Relaxed structures: P63/mmc BN(0001) on P63/mmc MgMoN2(0001)

8 cells of BN(0001) on 6 of MgMoN2(0001), with [11-20] along [1-100]; the film is strained by +0.6% and +0.6% in the plane and +0.6% along its normal. The learned potential PET-MAD placed the film on the substrate, for up to three pairs of terminations. DFT then relaxed up to 6 Å on each side of the interface, with the rest of the substrate held and the rest of the film rigid, and the same atoms of each slab alone.

The interface (48 B, 30 Mg, 30 Mo and 108 N atoms), relaxed in r2SCAN+rVV10:
216
Lattice="0 5.0339 0 -8.7189 0 0 0 0 60.48" pbc="T T F"
Mg -8.714 0.036 7.819
Mg -5.808 0.036 7.819
Mg -2.902 0.036 7.819
N -7.263 4.212 8.992
N -4.357 4.212 8.992
N -1.451 4.212 8.992
N -8.717 1.663 9.059
N -5.811 1.663 9.059
N -2.904 1.663 9.059
Mo -5.812 3.339 10.233
Mo -2.906 3.339 10.233
Mo 0 3.339 10.233
Mo -7.265 0.851 10.301
Mo -4.359 0.851 10.301
Mo -1.452 0.851 10.301
N -7.264 4.181 11.539
N -4.358 4.181 11.539
N -1.452 4.181 11.539
N -5.812 1.691 11.581
N -2.906 1.691 11.581
N 0.001 1.691 11.581
Mg -7.265 2.523 12.878
Mg -4.359 2.523 12.878
Mg -1.452 2.523 12.878
Mg -8.717 5.031 12.874
Mg -5.811 5.031 12.874
Mg -2.905 5.031 12.874
N -7.266 0.839 14.218
N -4.359 0.839 14.218
N -1.453 0.839 14.218
N -5.813 3.356 14.218
N -2.906 3.356 14.218
N 0 3.356 14.218
Mo -5.813 1.678 15.51
Mo -2.906 1.678 15.51
Mo 0 1.678 15.51
Mo -7.266 4.195 15.51
Mo -4.359 4.195 15.51
Mo -1.453 4.195 15.51
N -7.266 0.839 16.803
N -4.359 0.839 16.803
N -1.453 0.839 16.803
N -5.813 3.356 16.803
N -2.906 3.356 16.803
N 0 3.356 16.803
Mg -5.813 0 18.136
Mg -2.906 0 18.136
Mg 0 0 18.136
Mg -7.266 2.517 18.136
Mg -4.359 2.517 18.136
Mg -1.453 2.517 18.136
N -5.813 1.678 19.47
N -2.906 1.678 19.47
N 0 1.678 19.47
N -7.266 4.195 19.47
N -4.359 4.195 19.47
N -1.453 4.195 19.47
Mo -7.266 0.839 20.762
Mo -4.359 0.839 20.762
Mo -1.453 0.839 20.762
Mo -5.813 3.356 20.762
Mo -2.906 3.356 20.762
Mo 0 3.356 20.762
N -5.813 1.678 22.055
N -2.906 1.678 22.055
N 0 1.678 22.055
N -7.266 4.195 22.055
N -4.359 4.195 22.055
N -1.453 4.195 22.055
Mg -5.813 0 23.389
Mg -2.906 0 23.389
Mg 0 0 23.389
Mg -7.266 2.517 23.389
Mg -4.359 2.517 23.389
Mg -1.453 2.517 23.389
N -7.266 0.839 24.722
N -4.359 0.839 24.722
N -1.453 0.839 24.722
N -5.813 3.356 24.722
N -2.906 3.356 24.722
N 0 3.356 24.722
Mo -5.813 1.678 26.015
Mo -2.906 1.678 26.015
Mo 0 1.678 26.015
Mo -7.266 4.195 26.015
Mo -4.359 4.195 26.015
Mo -1.453 4.195 26.015
N -7.266 0.839 27.307
N -4.359 0.839 27.307
N -1.453 0.839 27.307
N -5.813 3.356 27.307
N -2.906 3.356 27.307
N 0 3.356 27.307
Mg -8.718 0.007 28.65
Mg -5.812 0.006 28.65
Mg -2.905 0.006 28.65
Mg -7.265 2.511 28.661
Mg -4.359 2.51 28.661
Mg -1.452 2.511 28.661
N -8.717 1.663 29.989
N -5.811 1.661 29.991
N -2.905 1.662 29.992
N -7.264 4.211 29.956
N -4.358 4.209 29.957
N -1.452 4.211 29.956
Mo -8.718 3.373 31.225
Mo -5.811 3.371 31.227
Mo -2.905 3.372 31.227
Mo -7.265 0.819 31.301
Mo -4.358 0.815 31.3
Mo -1.45 0.819 31.3
N -7.265 4.189 32.487
N -4.359 4.181 32.49
N -1.448 4.192 32.486
N -8.717 1.7 32.556
N -5.817 1.689 32.556
N -2.899 1.688 32.559
Mg -4.356 2.53 33.583
Mg -7.261 2.562 33.599
Mg -1.454 2.565 33.595
B -4.924 0.316 36.139
N -2.015 0.325 36.138
N -4.199 1.585 36.085
B -2.74 1.566 36.107
N -2.012 2.84 36.054
N -4.195 4.1 36.139
B -2.741 4.106 36.106
N -6.373 0.323 36.215
B -0.562 0.317 36.184
N -8.552 1.58 36.214
B -7.1 1.564 36.242
N -6.386 2.841 36.153
B -4.922 2.844 36.157
B -0.547 2.84 36.18
N -8.556 4.103 36.216
B -7.104 4.107 36.199
B -6.49 0.521 39.369
N -5.036 0.521 39.36
B -2.13 0.52 39.361
N -0.677 0.52 39.367
B -8.67 1.779 39.371
N -7.216 1.779 39.369
B -4.31 1.78 39.359
N -2.857 1.778 39.351
B -6.49 3.039 39.37
N -5.036 3.037 39.355
B -2.131 3.038 39.36
N -0.677 3.037 39.362
B -8.67 4.296 39.368
N -7.216 4.296 39.371
B -4.31 4.297 39.357
N -2.857 4.295 39.356
N -6.447 0.444 42.625
B -4.994 0.444 42.625
N -2.088 0.444 42.625
B -0.635 0.444 42.625
N -8.627 1.703 42.625
B -7.174 1.703 42.625
N -4.268 1.703 42.625
B -2.814 1.703 42.625
N -6.447 2.961 42.625
B -4.994 2.961 42.625
N -2.088 2.961 42.625
B -0.635 2.961 42.625
N -8.627 4.22 42.625
B -7.174 4.22 42.625
N -4.268 4.22 42.625
B -2.814 4.22 42.625
B -6.447 0.444 45.88
N -4.994 0.444 45.88
B -2.088 0.444 45.88
N -0.635 0.444 45.88
B -8.627 1.703 45.88
N -7.174 1.703 45.88
B -4.268 1.703 45.88
N -2.814 1.703 45.88
B -6.447 2.961 45.88
N -4.994 2.961 45.88
B -2.088 2.961 45.88
N -0.635 2.961 45.88
B -8.627 4.22 45.88
N -7.174 4.22 45.88
B -4.268 4.22 45.88
N -2.814 4.22 45.88
N -6.448 0.428 49.268
B -4.994 0.427 49.269
N -2.088 0.428 49.268
B -0.635 0.427 49.269
N -8.627 1.686 49.268
B -7.174 1.686 49.269
N -4.268 1.686 49.268
B -2.814 1.686 49.269
N -6.448 2.945 49.268
B -4.994 2.944 49.269
N -2.088 2.945 49.268
B -0.635 2.944 49.269
N -8.627 4.203 49.268
B -7.174 4.203 49.269
N -4.268 4.203 49.268
B -2.814 4.203 49.269
B -6.436 0.44 52.597
N -4.983 0.44 52.598
B -2.077 0.44 52.597
N -0.624 0.44 52.598
B -8.616 1.699 52.597
N -7.163 1.699 52.598
B -4.257 1.699 52.597
N -2.804 1.699 52.598
B -6.436 2.957 52.597
N -4.983 2.957 52.598
B -2.077 2.957 52.597
N -0.624 2.957 52.598
B -8.616 4.216 52.597
N -7.163 4.216 52.598
B -4.257 4.216 52.597
N -2.804 4.216 52.598

The strained slab of P63/mmc BN(0001) alone (48 B and 48 N atoms), relaxed in r2SCAN+rVV10:
96
Lattice="0 5.0339 0 -8.7189 0 0 0 0 30.24" pbc="T T F"
N -6.402 0.442 6.772
B -4.949 0.443 6.772
N -2.043 0.443 6.772
B -0.589 0.443 6.772
N -8.582 1.702 6.772
B -7.128 1.701 6.772
N -4.223 1.701 6.772
B -2.77 1.701 6.772
N -6.402 2.96 6.772
B -4.949 2.96 6.772
N -2.043 2.96 6.772
B -0.59 2.96 6.772
N -8.582 4.219 6.772
B -7.128 4.218 6.772
N -4.223 4.218 6.772
B -2.769 4.218 6.772
B -6.415 0.448 10.116
N -4.961 0.448 10.116
B -2.055 0.448 10.116
N -0.602 0.448 10.116
B -8.594 1.707 10.116
N -7.141 1.707 10.116
B -4.235 1.707 10.116
N -2.782 1.706 10.116
B -6.414 2.965 10.116
N -4.961 2.966 10.116
B -2.055 2.965 10.117
N -0.602 2.965 10.116
B -8.594 4.224 10.117
N -7.141 4.224 10.116
B -4.235 4.224 10.117
N -2.781 4.223 10.116
N -6.416 0.452 13.496
B -4.963 0.452 13.496
N -2.056 0.452 13.496
B -0.603 0.452 13.496
N -8.595 1.711 13.496
B -7.142 1.711 13.496
N -4.236 1.711 13.496
B -2.783 1.711 13.496
N -6.416 2.969 13.496
B -4.963 2.969 13.496
N -2.056 2.969 13.496
B -0.603 2.969 13.496
N -8.595 4.228 13.496
B -7.142 4.228 13.496
N -4.236 4.228 13.496
B -2.783 4.228 13.496
B -6.416 0.452 16.75
N -4.963 0.452 16.75
B -2.056 0.452 16.75
N -0.603 0.452 16.75
B -8.595 1.711 16.75
N -7.142 1.711 16.75
B -4.236 1.711 16.75
N -2.783 1.711 16.75
B -6.416 2.969 16.75
N -4.963 2.969 16.75
B -2.056 2.969 16.75
N -0.603 2.969 16.75
B -8.595 4.228 16.75
N -7.142 4.228 16.75
B -4.236 4.228 16.75
N -2.783 4.228 16.75
N -6.416 0.436 20.139
B -4.963 0.436 20.139
N -2.057 0.436 20.139
B -0.603 0.436 20.139
N -8.596 1.695 20.139
B -7.142 1.694 20.139
N -4.236 1.695 20.139
B -2.783 1.694 20.139
N -6.416 2.953 20.139
B -4.963 2.953 20.139
N -2.057 2.953 20.139
B -0.603 2.953 20.139
N -8.596 4.212 20.139
B -7.142 4.211 20.139
N -4.236 4.212 20.139
B -2.783 4.211 20.139
B -6.405 0.449 23.467
N -4.952 0.449 23.468
B -2.045 0.449 23.467
N -0.592 0.449 23.468
B -8.584 1.707 23.467
N -7.131 1.707 23.468
B -4.225 1.707 23.467
N -2.772 1.707 23.468
B -6.405 2.966 23.467
N -4.952 2.966 23.468
B -2.045 2.966 23.467
N -0.592 2.966 23.468
B -8.584 4.224 23.467
N -7.131 4.224 23.468
B -4.225 4.224 23.467
N -2.772 4.224 23.468
